Monoclinic Ba4Cd2AsP3 from first principles

This crystal was derived from Ba2MgAs2 (Ibam; itself a constructed crystal) by replacing Mg by Cd, then replacing 75% of the As by P in an ordered pattern.

We optimised the atoms and lattice with plane-wave HSE06 in VASP, keeping the symmetry. For comparison we relaxed it with r2SCAN (VASP) and the machine-learned potential PET-OMat-S.

Computing times, on virtual CPUs of a shared AMD EPYC server
Method | k-points | One run
HSE06 (VASP) | 2×2×2 | 3.6 min on 12 CPUs
r2SCAN (VASP) | 5×5×5 | 4 min on 16 CPUs
MS-B86bl (VASP) | 5×5×5 | 8.9 min on 6 CPUs
PET-OMat-S | n/a | under 1 s on 1 CPU
One run is the wall time to compute the 10-atom cell from scratch, at fixed geometry with those k-points, plus any analysis of its bands, orbitals and charges, which differs between methods. Semilocal runs correct the energies, forces and stresses of HSE06 (VASP) for a coarse k-mesh, and a single run's time leaves them out.

The formation energy's elemental references include orthorhombic P. The HSE06 k-mesh is coarse, which can put its gap about 0.1 eV off.

Band gap (eV): HSE06 gives 1.39, r2SCAN gives 1.08
Formation energy (eV/atom): HSE06 gives −0.979, r2SCAN gives −1.052, PET-OMat-S gives −0.838
Volume per atom (Å³): HSE06 gives 31.19, r2SCAN gives 31.35, PET-OMat-S gives 31.95
Bulk modulus (GPa): PET-OMat-S gives 39
Harmonic-mean electron mass (m_e): r2SCAN gives 0.535
Harmonic-mean hole mass (m_e): r2SCAN gives 0.58

In HSE06 the gap is indirect; the conduction edge is mainly Ba d. PBEsol in the program GPAW disagrees on the band gap, giving 0.65 eV.

At 0 K, PET-OMat-S finds no imaginary vibration in a supercell of 80 atoms.

data_Ba4Cd2AsP3
_symmetry_space_group_name_H-M 'Cm'
_symmetry_Int_Tables_number 8
_cell_length_a 14.961
_cell_length_b 6.59
_cell_length_c 7.162
_cell_angle_alpha 90
_cell_angle_beta 117.95
_cell_angle_gamma 90
loop_
_atom_site_label
_atom_site_fract_x
_atom_site_fract_y
_atom_site_fract_z
Cd1 0.0029 0.2534 0.0043
P1 0.6109 0 0.89
P2 0.3903 0 0.111
As1 0.8867 0 0.6703
P3 0.1104 0 0.3272
Ba1 0.8581 0 0.1738
Ba2 0.1428 0 0.8187
Ba3 0.6361 0 0.4635
Ba4 0.3588 0 0.537